Relaxed structures from a DFT study of an adlayer of Me-amd on Ru(0001)

They can include metastable forms and reference structures, such as a clean host or a free molecule. Learned potentials proposed many of the starting structures, and made any amorphous part.

A slab (C28H63N14Ru100), relaxed in rev-vdW-DF2 with the first 50 atoms held:
205
Lattice="13.5531 0 0 -6.7765 11.7373 0 0 0 25" pbc="T T F"
Ru 0 1.565 6
Ru 2.711 1.565 6
Ru 5.421 1.565 6
Ru 8.132 1.565 6
Ru 10.842 1.565 6
Ru -1.355 3.912 6
Ru 1.355 3.912 6
Ru 4.066 3.912 6
Ru 6.777 3.912 6
Ru 9.487 3.912 6
Ru -2.711 6.26 6
Ru 0 6.26 6
Ru 2.711 6.26 6
Ru 5.421 6.26 6
Ru 8.132 6.26 6
Ru -4.066 8.607 6
Ru -1.355 8.607 6
Ru 1.355 8.607 6
Ru 4.066 8.607 6
Ru 6.776 8.607 6
Ru -5.421 10.955 6
Ru -2.711 10.955 6
Ru 0 10.955 6
Ru 2.711 10.955 6
Ru 5.421 10.955 6
Ru 1.355 0.782 8.138
Ru 4.066 0.782 8.138
Ru 6.777 0.782 8.138
Ru 9.487 0.782 8.138
Ru 12.198 0.782 8.138
Ru 0 3.13 8.138
Ru 2.711 3.13 8.138
Ru 5.421 3.13 8.138
Ru 8.132 3.13 8.138
Ru 10.843 3.13 8.138
Ru -1.355 5.477 8.138
Ru 1.355 5.477 8.138
Ru 4.066 5.477 8.138
Ru 6.777 5.477 8.138
Ru 9.487 5.477 8.138
Ru -2.711 7.825 8.138
Ru 0 7.825 8.138
Ru 2.711 7.825 8.138
Ru 5.421 7.825 8.138
Ru 8.132 7.825 8.138
Ru -4.066 10.172 8.138
Ru -1.355 10.172 8.138
Ru 1.355 10.172 8.138
Ru 4.066 10.172 8.138
Ru 6.777 10.172 8.138
Ru 0 6.264 10.245
Ru 6.762 8.611 10.246
Ru 0.004 1.557 10.264
Ru 2.715 1.558 10.291
Ru 5.417 1.576 10.311
Ru 8.125 1.567 10.28
Ru 10.837 1.577 10.281
Ru -1.37 3.915 10.285
Ru 1.351 3.911 10.254
Ru 4.077 3.896 10.28
Ru 6.776 3.896 10.31
Ru 9.494 3.901 10.305
Ru 8.133 6.245 10.279
Ru -2.722 6.252 10.268
Ru 2.718 6.265 10.258
Ru 5.419 6.261 10.256
Ru -4.055 8.617 10.266
Ru -1.368 8.617 10.257
Ru 1.368 8.623 10.271
Ru 4.059 8.616 10.284
Ru -5.39 10.956 10.28
Ru -2.713 10.961 10.305
Ru 0.003 10.96 10.279
Ru 2.719 10.957 10.291
Ru 5.419 10.96 10.282
Ru 6.773 0.776 12.322
Ru 9.496 0.777 12.315
Ru 12.187 0.788 12.303
Ru 0.007 3.126 12.293
Ru 2.683 3.184 12.346
Ru -1.333 5.53 12.34
Ru 1.352 5.488 12.263
Ru 4.059 5.483 12.283
Ru 6.76 5.494 12.304
Ru -2.704 7.829 12.291
Ru -0.02 7.835 12.27
Ru 5.402 7.827 12.348
Ru 8.112 7.823 12.264
Ru -1.351 10.16 12.32
Ru 6.788 10.18 12.274
Ru 1.352 0.754 12.376
Ru 4.039 0.764 12.424
Ru 8.18 3.104 12.413
Ru 10.933 3.171 12.449
Ru 9.45 5.465 12.398
Ru 2.67 7.802 12.364
Ru 1.36 10.149 12.384
Ru 4.117 10.186 12.423
Ru 5.365 3.169 12.462
Ru -3.977 10.08 12.477
H 7.91 8.049 14.076
H 7.208 9.805 14.132
N 1.454 0.576 14.439
H 0.523 2.87 14.358
N 2.543 3.406 14.402
N -1.253 5.686 14.397
H -0.574 7.681 14.368
N 2.358 7.738 14.428
N 5.416 7.937 14.424
N 1.272 9.77 14.433
N 3.76 0.743 14.503
H 8.567 1.025 14.5
N 8.605 3.089 14.472
N -1.977 3.5 14.541
N 9.225 5.312 14.484
H 3.289 5.894 14.506
H 6.821 6.385 14.477
N 4.37 9.988 14.527
H 0.18 11.504 14.521
H 12.938 0.414 14.552
N 4.827 3.682 14.563
C 7.953 9.085 14.594
H 5.741 1.245 14.71
H -3.606 7.263 14.657
N -4.311 9.604 14.715
H 11.121 1.521 14.817
H 3.283 11.717 14.763
H 6.778 4.208 14.901
C 1.222 3.487 14.965
H 0.846 4.521 14.965
H 5.196 5.965 15.01
C 5.942 6.757 15.05
C 2.599 0.637 15.129
C 3.615 3.639 15.144
C 8.883 4.206 15.147
C -1.551 4.618 15.133
C -0.792 6.867 15.091
C 1.732 8.71 15.091
C 4.941 8.953 15.142
C 0.261 0.338 15.215
C 8.362 1.859 15.191
C 2.795 6.596 15.191
C 0.41 10.659 15.172
C 4.925 0.892 15.348
C 9.491 6.486 15.286
C 11.389 2.378 15.431
H -0.55 10.165 15.401
C 3.828 11.014 15.394
H 7.317 1.745 15.499
C 5.921 3.893 15.486
H 7.453 8.791 15.528
H 1.957 6.052 15.663
H 0.12 6.665 15.671
H 8.566 6.895 15.723
H 7.013 11.067 15.667
H -1.55 7.308 15.761
H -1.591 11.669 15.807
H 4.609 11.565 15.947
H 0.147 1.06 16.038
H 12.3 2.14 15.996
H 6.18 2.975 16.034
H 1.138 3.071 15.985
H 3.51 6.859 15.989
C -3.732 9.492 15.953
H 4.779 1.632 16.146
H 8.989 1.714 16.083
H -3.378 6.289 16.126
H 6.277 6.88 16.095
N -2.446 9.638 16.131
H 3.122 10.623 16.141
H 0.869 11.061 16.099
H 10.595 2.542 16.173
H 5.725 4.648 16.26
C 2.536 0.627 16.644
C 3.5 3.922 16.632
C -1.316 4.702 16.634
C 1.479 8.61 16.582
C 8.737 4.27 16.655
C 5.046 8.992 16.657
H 0.404 8.514 16.778
H -0.237 4.762 16.852
H 3.883 4.926 16.868
H 8.079 5.111 16.925
H 2.285 1.627 17.031
H 2.468 3.879 16.989
H -1.756 5.62 17.049
H 1.982 7.755 17.043
H 5.474 9.951 16.985
H -5.016 11.686 17.006
H 3.483 0.32 17.094
H 8.293 3.359 17.067
H 5.663 8.191 17.074
H 4.054 8.918 17.125
H 1.805 9.52 17.108
H 7.895 9.474 17.085
H 4.098 3.214 17.226
H -1.718 3.851 17.187
H 9.694 4.447 17.163
C -4.604 9.197 17.184
H -4.557 8.129 17.451
C -1.924 9.603 17.48
H -0.859 9.874 17.464
H -2 8.605 17.963
H -4.217 9.749 18.048
H -2.404 10.322 18.177

A slab (C28H63N14Ru100), relaxed in rev-vdW-DF2 with the first 50 atoms held:
205
Lattice="13.5531 0 0 -6.7765 11.7373 0 0 0 25" pbc="T T F"
Ru 0 1.565 6
Ru 2.711 1.565 6
Ru 5.421 1.565 6
Ru 8.132 1.565 6
Ru 10.842 1.565 6
Ru -1.355 3.912 6
Ru 1.355 3.912 6
Ru 4.066 3.912 6
Ru 6.777 3.912 6
Ru 9.487 3.912 6
Ru -2.711 6.26 6
Ru 0 6.26 6
Ru 2.711 6.26 6
Ru 5.421 6.26 6
Ru 8.132 6.26 6
Ru -4.066 8.607 6
Ru -1.355 8.607 6
Ru 1.355 8.607 6
Ru 4.066 8.607 6
Ru 6.776 8.607 6
Ru -5.421 10.955 6
Ru -2.711 10.955 6
Ru 0 10.955 6
Ru 2.711 10.955 6
Ru 5.421 10.955 6
Ru 1.355 0.782 8.138
Ru 4.066 0.782 8.138
Ru 6.777 0.782 8.138
Ru 9.487 0.782 8.138
Ru 12.198 0.782 8.138
Ru 0 3.13 8.138
Ru 2.711 3.13 8.138
Ru 5.421 3.13 8.138
Ru 8.132 3.13 8.138
Ru 10.843 3.13 8.138
Ru -1.355 5.477 8.138
Ru 1.355 5.477 8.138
Ru 4.066 5.477 8.138
Ru 6.777 5.477 8.138
Ru 9.487 5.477 8.138
Ru -2.711 7.825 8.138
Ru 0 7.825 8.138
Ru 2.711 7.825 8.138
Ru 5.421 7.825 8.138
Ru 8.132 7.825 8.138
Ru -4.066 10.172 8.138
Ru -1.355 10.172 8.138
Ru 1.355 10.172 8.138
Ru 4.066 10.172 8.138
Ru 6.777 10.172 8.138
Ru -0.001 6.264 10.247
Ru 6.761 8.608 10.249
Ru 0.002 1.556 10.261
Ru 2.715 1.558 10.288
Ru 5.417 1.577 10.314
Ru 8.125 1.567 10.282
Ru 10.835 1.576 10.282
Ru -1.371 3.915 10.285
Ru 1.352 3.912 10.251
Ru 4.079 3.896 10.282
Ru 6.775 3.895 10.309
Ru 9.495 3.901 10.305
Ru 8.13 6.247 10.275
Ru -2.719 6.253 10.267
Ru 2.717 6.264 10.255
Ru 5.42 6.262 10.259
Ru -4.057 8.617 10.266
Ru -1.367 8.618 10.259
Ru 1.366 8.624 10.271
Ru 4.06 8.615 10.285
Ru -5.39 10.954 10.277
Ru -2.712 10.961 10.305
Ru 0.003 10.962 10.281
Ru 2.719 10.958 10.292
Ru 5.418 10.96 10.282
Ru 6.776 0.777 12.325
Ru 9.49 0.78 12.319
Ru 12.183 0.789 12.304
Ru 0.009 3.125 12.287
Ru 2.681 3.183 12.339
Ru -1.332 5.525 12.341
Ru 1.353 5.488 12.261
Ru 4.058 5.484 12.284
Ru 6.759 5.492 12.303
Ru -2.702 7.829 12.29
Ru -0.022 7.836 12.275
Ru 8.104 7.817 12.27
Ru -1.349 10.164 12.322
Ru 6.788 10.179 12.271
Ru 1.348 0.755 12.366
Ru 4.032 0.763 12.424
Ru 8.18 3.116 12.418
Ru 9.454 5.475 12.38
Ru 2.671 7.801 12.355
Ru 5.407 7.822 12.358
Ru 1.361 10.15 12.388
Ru 4.117 10.187 12.426
Ru 5.363 3.171 12.474
Ru 10.931 3.165 12.452
Ru -3.975 10.081 12.473
H 7.864 8.09 14.082
H 7.209 9.876 14.107
H 0.497 2.866 14.325
N 1.421 0.597 14.427
N 2.517 3.412 14.387
N -1.246 5.647 14.399
H -0.71 7.683 14.393
N 2.387 7.731 14.41
N 5.406 7.917 14.445
N 1.285 9.755 14.436
H 12.897 0.514 14.527
N 3.727 0.738 14.501
N 8.575 3.176 14.479
N 9.253 5.38 14.457
H 3.546 6.008 14.518
H 6.108 5.973 14.475
N 4.368 9.984 14.535
H 8.673 1.118 14.598
N 11.54 3.475 14.551
N 4.802 3.661 14.586
H -3.462 7.293 14.583
C 7.94 9.139 14.575
H 0.263 11.531 14.561
H 5.711 1.205 14.711
N -4.316 9.634 14.696
H 10.899 1.549 14.834
H 3.195 11.652 14.802
C 1.192 3.487 14.936
H 0.811 4.517 14.934
H 6.769 4.076 14.975
C 2.564 0.644 15.123
C 3.582 3.634 15.144
C 8.873 4.299 15.138
C -1.543 4.578 15.136
C -0.745 6.815 15.087
C 1.742 8.685 15.082
C 4.948 8.955 15.147
C 0.216 0.399 15.194
C 8.302 1.958 15.205
C 2.856 6.588 15.15
C 9.599 6.551 15.23
C 5.954 6.806 15.178
C 0.451 10.659 15.192
C 4.894 0.855 15.347
H 7.229 1.79 15.328
C 11.264 2.372 15.444
H -0.527 10.194 15.4
C 3.811 10.992 15.413
C 5.871 3.86 15.539
H 2.036 5.913 15.45
H 0.263 6.645 15.489
H 7.425 8.893 15.514
H 6.922 11.127 15.64
H 6.925 7.013 15.661
H 8.708 7.028 15.663
H -1.634 11.62 15.785
H -1.399 7.149 15.911
C -3.736 9.505 15.933
H 4.586 11.591 15.92
H 0.124 1.123 16.019
H 12.158 2.035 15.985
H 1.096 3.069 15.954
H 5.276 6.454 15.967
H -3.276 6.333 16.068
H 3.404 6.868 16.065
N -2.446 9.615 16.107
H 0.918 11.017 16.132
H 4.76 1.583 16.157
H 8.774 1.89 16.198
H 10.51 2.612 16.207
H 6.049 2.967 16.16
H 5.694 4.677 16.248
H 3.166 10.57 16.199
C 2.494 0.628 16.637
C 3.447 3.908 16.633
C 8.714 4.403 16.643
C -1.266 4.65 16.631
C 1.463 8.556 16.566
H 0.38 8.553 16.739
C 5.088 8.977 16.661
H -0.229 4.97 16.811
H 3.849 4.9 16.885
H 8.151 5.315 16.892
H 2.263 1.631 17.029
H 2.408 3.887 16.973
H 1.871 7.641 17.001
H 5.823 8.252 17.025
H 5.393 9.974 17.011
H -5.077 11.703 16.991
H 3.431 0.298 17.09
H 8.164 3.554 17.06
H -1.422 3.7 17.148
H -1.899 5.407 17.119
H 1.863 9.412 17.132
H 7.892 9.526 17.069
H 4.02 3.184 17.23
H 9.68 4.472 17.165
H 4.13 8.752 17.156
C -4.612 9.23 17.166
H -4.584 8.162 17.439
H -0.861 9.837 17.445
C -1.927 9.574 17.458
H -2.013 8.576 17.938
H -4.215 9.778 18.028
H -2.401 10.296 18.155

A slab (C28H63N14Ru100), relaxed in rev-vdW-DF2 with the first 50 atoms held:
205
Lattice="13.5531 0 0 -6.7765 11.7373 0 0 0 25" pbc="T T F"
Ru 0 1.565 6
Ru 2.711 1.565 6
Ru 5.421 1.565 6
Ru 8.132 1.565 6
Ru 10.842 1.565 6
Ru -1.355 3.912 6
Ru 1.355 3.912 6
Ru 4.066 3.912 6
Ru 6.777 3.912 6
Ru 9.487 3.912 6
Ru -2.711 6.26 6
Ru 0 6.26 6
Ru 2.711 6.26 6
Ru 5.421 6.26 6
Ru 8.132 6.26 6
Ru -4.066 8.607 6
Ru -1.355 8.607 6
Ru 1.355 8.607 6
Ru 4.066 8.607 6
Ru 6.776 8.607 6
Ru -5.421 10.955 6
Ru -2.711 10.955 6
Ru 0 10.955 6
Ru 2.711 10.955 6
Ru 5.421 10.955 6
Ru 1.355 0.782 8.138
Ru 4.066 0.782 8.138
Ru 6.777 0.782 8.138
Ru 9.487 0.782 8.138
Ru 12.198 0.782 8.138
Ru 0 3.13 8.138
Ru 2.711 3.13 8.138
Ru 5.421 3.13 8.138
Ru 8.132 3.13 8.138
Ru 10.843 3.13 8.138
Ru -1.355 5.477 8.138
Ru 1.355 5.477 8.138
Ru 4.066 5.477 8.138
Ru 6.777 5.477 8.138
Ru 9.487 5.477 8.138
Ru -2.711 7.825 8.138
Ru 0 7.825 8.138
Ru 2.711 7.825 8.138
Ru 5.421 7.825 8.138
Ru 8.132 7.825 8.138
Ru -4.066 10.172 8.138
Ru -1.355 10.172 8.138
Ru 1.355 10.172 8.138
Ru 4.066 10.172 8.138
Ru 6.777 10.172 8.138
Ru 1.353 3.909 10.243
Ru -1.357 8.607 10.248
Ru -0.005 1.563 10.259
Ru 2.717 1.555 10.275
Ru 5.413 1.573 10.313
Ru 8.125 1.562 10.271
Ru 10.834 1.569 10.276
Ru -1.373 3.926 10.295
Ru 4.083 3.9 10.275
Ru 6.768 3.894 10.297
Ru 9.5 3.912 10.292
Ru -2.71 6.249 10.303
Ru -0.018 6.265 10.263
Ru 2.714 6.273 10.257
Ru 5.417 6.257 10.256
Ru 8.137 6.253 10.278
Ru -4.065 8.597 10.257
Ru 1.368 8.629 10.285
Ru 4.056 8.616 10.293
Ru 6.774 8.606 10.25
Ru 2.717 10.941 10.314
Ru 5.406 10.948 10.277
Ru -5.418 10.964 10.262
Ru -2.722 10.965 10.291
Ru 0.019 10.967 10.299
Ru 6.781 0.79 12.327
Ru 9.494 0.768 12.317
Ru 12.187 0.765 12.293
Ru 0.01 3.122 12.274
Ru 2.701 3.172 12.311
Ru 1.35 5.489 12.253
Ru 4.046 5.486 12.276
Ru 6.751 5.483 12.301
Ru -0.008 7.818 12.271
Ru 5.441 7.808 12.337
Ru 8.132 7.806 12.287
Ru -2.691 7.9 12.348
Ru -4.138 10.104 12.344
Ru -1.342 10.196 12.293
Ru 6.773 10.183 12.272
Ru 4.016 0.749 12.421
Ru 1.331 0.774 12.359
Ru 8.183 3.121 12.354
Ru 10.904 3.126 12.421
Ru -1.325 5.484 12.429
Ru 9.442 5.467 12.405
Ru 2.678 7.811 12.382
Ru 5.362 3.156 12.487
Ru 1.388 10.179 12.487
Ru 4.141 10.154 12.484
H 0.485 3.108 14.285
N 2.559 3.399 14.345
H 6.01 5.729 14.339
H -0.34 8.343 14.301
N -2.419 8.633 14.303
H -0.848 10.057 14.313
N 1.387 0.74 14.44
N 8.447 3.107 14.396
H 1.028 4.818 14.355
H 3.45 5.878 14.433
N 5.507 7.746 14.393
N -4.472 9.593 14.396
N 3.688 0.613 14.516
H 12.874 0.711 14.503
H 8.704 1.054 14.544
N 11.35 3.204 14.527
N 9.136 5.276 14.491
N 2.444 7.709 14.47
H 7.054 10.121 14.504
H 10.77 1.258 14.62
H 7.032 1.631 14.609
N -1.226 5.301 14.568
N 4.526 9.825 14.587
H 5.701 0.396 14.653
N 4.832 3.447 14.657
C 1.252 3.795 14.725
H 9.062 7.303 14.718
C -1.109 9.03 14.688
N 1.495 9.819 14.69
H 0.216 6.772 14.799
C 8.059 1.856 14.952
C 6.074 6.592 15.037
C -3.411 9.15 15.044
H 3.335 11.439 15.031
C 2.52 0.689 15.141
H 6.746 3.963 15.119
C 8.777 4.168 15.127
C 5.1 8.763 15.149
C 7.843 9.663 15.127
H 0.448 11.539 15.107
C 0.169 0.854 15.194
C 3.599 3.516 15.159
C -1.697 4.23 15.204
C 2.928 6.531 15.155
C 1.922 8.673 15.229
C 4.856 0.427 15.341
C 10.974 2.062 15.325
C 9.411 6.438 15.29
H 7.126 6.721 15.323
C -0.505 6.229 15.416
H -3.063 6.566 15.441
H 7.514 8.654 15.403
C 4.052 10.804 15.541
C 5.858 3.656 15.649
H 2.118 5.942 15.607
H 0.058 1.84 15.669
C 0.973 10.771 15.655
H 1.052 3.792 15.811
H -0.981 9.092 15.784
H 10.084 2.221 15.945
H 5.51 6.287 15.933
H -1.174 6.956 15.91
H -1.935 11.218 15.905
H 0.069 0.103 15.996
H 11.765 1.736 16.012
H 3.649 6.77 15.951
H 4.865 11.421 15.951
H 5.031 1.245 16.058
H 8.077 1.779 16.053
H -5.635 10.251 16.052
H 6.094 2.751 16.237
H 0.069 5.731 16.213
H 8.906 6.442 16.269
H 1.759 11.256 16.259
H 5.612 4.438 16.379
H 0.262 10.34 16.378
H 3.543 10.344 16.399
C 3.411 3.75 16.649
C 8.658 4.177 16.642
C -3.359 9.081 16.558
C 2.427 0.738 16.655
C -1.601 4.17 16.725
C 1.729 8.444 16.724
C 5.325 8.733 16.654
H 3.721 4.767 16.937
H 7.79 4.783 16.948
H 6.076 7.991 16.942
H -2.515 8.467 16.897
H -4.28 8.612 16.935
H 1.796 1.581 16.97
H 2.374 3.625 16.97
H 0.656 8.334 16.953
H 5.672 9.712 17.015
H -3.281 10.066 17.036
H 3.401 0.844 17.139
H 8.514 3.178 17.064
H -0.582 3.902 17.056
H 9.538 4.62 17.116
H 2.227 7.542 17.086
H -4.828 11.575 17.068
H 4.027 3.055 17.235
H 11.276 3.431 17.156
H -1.832 5.147 17.171
H 4.4 8.502 17.207
H 2.088 9.293 17.321

A slab (C32H72N16Ru100), relaxed in rev-vdW-DF2 with the first 50 atoms held:
220
Lattice="13.5531 0 0 -6.7765 11.7373 0 0 0 25" pbc="T T F"
Ru 0 1.565 6
Ru 2.711 1.565 6
Ru 5.421 1.565 6
Ru 8.132 1.565 6
Ru 10.842 1.565 6
Ru -1.355 3.912 6
Ru 1.355 3.912 6
Ru 4.066 3.912 6
Ru 6.777 3.912 6
Ru 9.487 3.912 6
Ru -2.711 6.26 6
Ru 0 6.26 6
Ru 2.711 6.26 6
Ru 5.421 6.26 6
Ru 8.132 6.26 6
Ru -4.066 8.607 6
Ru -1.355 8.607 6
Ru 1.355 8.607 6
Ru 4.066 8.607 6
Ru 6.776 8.607 6
Ru -5.421 10.955 6
Ru -2.711 10.955 6
Ru 0 10.955 6
Ru 2.711 10.955 6
Ru 5.421 10.955 6
Ru 1.355 0.782 8.138
Ru 4.066 0.782 8.138
Ru 6.777 0.782 8.138
Ru 9.487 0.782 8.138
Ru 12.198 0.782 8.138
Ru 0 3.13 8.138
Ru 2.711 3.13 8.138
Ru 5.421 3.13 8.138
Ru 8.132 3.13 8.138
Ru 10.843 3.13 8.138
Ru -1.355 5.477 8.138
Ru 1.355 5.477 8.138
Ru 4.066 5.477 8.138
Ru 6.777 5.477 8.138
Ru 9.487 5.477 8.138
Ru -2.711 7.825 8.138
Ru 0 7.825 8.138
Ru 2.711 7.825 8.138
Ru 5.421 7.825 8.138
Ru 8.132 7.825 8.138
Ru -4.066 10.172 8.138
Ru -1.355 10.172 8.138
Ru 1.355 10.172 8.138
Ru 4.066 10.172 8.138
Ru 6.777 10.172 8.138
Ru 5.407 1.542 10.259
Ru 0.001 1.58 10.268
Ru 2.707 1.573 10.275
Ru 8.139 1.56 10.267
Ru 10.834 1.571 10.267
Ru -1.369 3.891 10.25
Ru 1.365 3.913 10.269
Ru 4.039 3.927 10.293
Ru 6.784 3.925 10.258
Ru 9.479 3.91 10.275
Ru 2.722 6.249 10.287
Ru 5.42 6.246 10.292
Ru -2.737 6.272 10.283
Ru 0.017 6.266 10.25
Ru 8.128 6.281 10.3
Ru -4.075 8.593 10.314
Ru -1.369 8.608 10.295
Ru 1.359 8.611 10.268
Ru 4.055 8.608 10.272
Ru 6.8 8.596 10.293
Ru -2.703 10.943 10.272
Ru -5.435 10.95 10.261
Ru -0.005 10.95 10.278
Ru 2.708 10.95 10.269
Ru 5.417 10.964 10.254
Ru 1.33 0.804 12.29
Ru 4.074 0.771 12.301
Ru 6.792 0.817 12.321
Ru 5.396 3.108 12.255
Ru 8.108 3.063 12.338
Ru 10.82 3.148 12.31
Ru 0.001 3.192 12.342
Ru 1.338 5.441 12.338
Ru -1.378 5.465 12.262
Ru 9.495 5.459 12.325
Ru 0.039 7.834 12.296
Ru 2.693 7.833 12.333
Ru 5.423 7.803 12.293
Ru -4.106 10.2 12.322
Ru 1.376 10.158 12.303
Ru 4.113 10.191 12.329
Ru 6.715 10.186 12.334
Ru 9.464 0.753 12.408
Ru 12.206 0.814 12.359
Ru 6.8 5.441 12.37
Ru 4.122 5.481 12.45
Ru -2.686 7.824 12.409
Ru -1.335 10.148 12.418
Ru 2.69 3.107 12.457
Ru 8.135 7.889 12.531
H -1.033 5.99 14.038
N 0.48 4.449 14.122
N 7.297 2.039 14.165
H 5.343 2.97 14.208
N 5.392 10.083 14.153
H 3.897 0.265 14.291
H 8.817 4.482 14.324
H 2.155 7.755 14.325
H 5.458 7.949 14.338
N -4.219 10.399 14.338
N 12.358 0.624 14.428
N 6.822 5.131 14.401
H 0.415 8.09 14.401
N 9.143 0.712 14.51
N 4.542 5.51 14.544
N -2.4 7.855 14.475
N -1.307 9.892 14.512
H 2.16 0.702 14.608
N 2.346 3.202 14.609
H -3.247 5.955 14.625
H -1.388 2.658 14.736
C -0.616 5.191 14.723
N 8.178 8.445 14.72
H -0.083 11.536 14.674
C 6.081 2.43 14.848
H 3.897 8.726 14.752
C 4.984 8.846 14.812
C -3.831 11.679 14.809
H 2.53 5.927 14.871
H 3.412 10.713 14.902
C 8.187 1.449 15.024
C 5.638 11.165 14.964
H 3.912 1.981 15.148
C 1.301 3.858 15.054
H -1.426 4.553 15.098
C 8.056 4.774 15.077
C 5.719 5.309 15.142
C 1.321 8.129 15.075
H 5.582 1.533 15.227
C -1.812 8.835 15.161
H 1.565 9.203 15.197
C -4.741 9.521 15.186
C 12.462 1.77 15.308
C -2.913 6.763 15.287
H 6.839 7.011 15.324
C -0.608 10.85 15.341
C 3.466 5.927 15.425
H -0.229 5.867 15.515
C 2.916 11.502 15.46
C 3.22 2.653 15.628
H -0.059 1.906 15.663
H 6.231 3.113 15.689
H 7.948 3.908 15.74
H 8.469 5.565 15.703
H 3.636 6.946 15.804
C 7.529 7.696 15.786
H -3.749 7.075 15.91
H 5.276 8.775 15.866
H -3.588 11.719 15.882
H -2.161 6.362 15.979
H 0.131 10.372 16.004
H -1.297 11.425 15.992
H 3.795 3.437 16.14
H 2.117 11.042 16.058
H 10.383 0.243 16.165
H 11.8 1.687 16.189
N 1.13 7.329 16.177
H 3.35 5.286 16.311
H 2.676 2.082 16.396
C 5.923 10.999 16.432
C 8.02 1.532 16.527
C 0.965 4.016 16.512
H 8.21 7.145 16.453
H 6.965 8.339 16.477
H 10.13 3.653 16.625
H 6.395 10.041 16.647
H -0.103 3.842 16.695
C 5.812 5.33 16.66
C -1.655 8.685 16.661
C -4.567 9.759 16.676
H 13.365 0.058 16.787
H 2.957 9.182 16.774
H 7.449 0.672 16.916
H 7.503 2.436 16.858
H 1.149 5.049 16.863
H -0.787 8.034 16.861
H -3.576 10.175 16.876
H 8.998 1.521 17.023
H 6.843 5.24 17.024
H 5.007 11.046 17.043
H 5.207 4.532 17.119
H 5.41 6.277 17.052
H -2.527 8.211 17.121
H -5.285 10.487 17.074
H 1.531 3.342 17.16
H -1.485 9.638 17.171
H -4.649 8.837 17.269
C 1.628 7.568 17.413
C 10.4 4.107 17.596
H -2.06 4.305 17.57
C 2.587 8.715 17.692
N 9.587 5.274 17.818
H 3.454 8.36 18.272
H 2.097 9.491 18.305
H 10.251 3.315 18.367
N 1.236 6.76 18.37
C -3.555 6.161 18.729
N 9.318 7.306 18.818
H -1.4 6.118 19.032
C -2.328 5.883 19.587
C 1.721 6.98 19.713
H -2.775 8.612 19.707
H -4.463 9.176 19.705
H 2.823 6.879 19.803
C -3.832 8.279 19.804
H -2.271 4.823 19.874
H 1.462 7.981 20.115
H 1.271 6.236 20.385
H -2.32 6.481 20.506
H -3.949 7.921 20.848
